Relaxed crystal structures

YSb3 (P63/mmc), no spin, relaxed in r2SCAN:
{"group": "P6_3/mmc", "cell": {"a": 6.549, "c": 5.863}, "sites": [["Y", "2c", "1/3", "2/3", 0.25], ["Sb", "6h", 0.8231, 0.6462, 0.25]]}
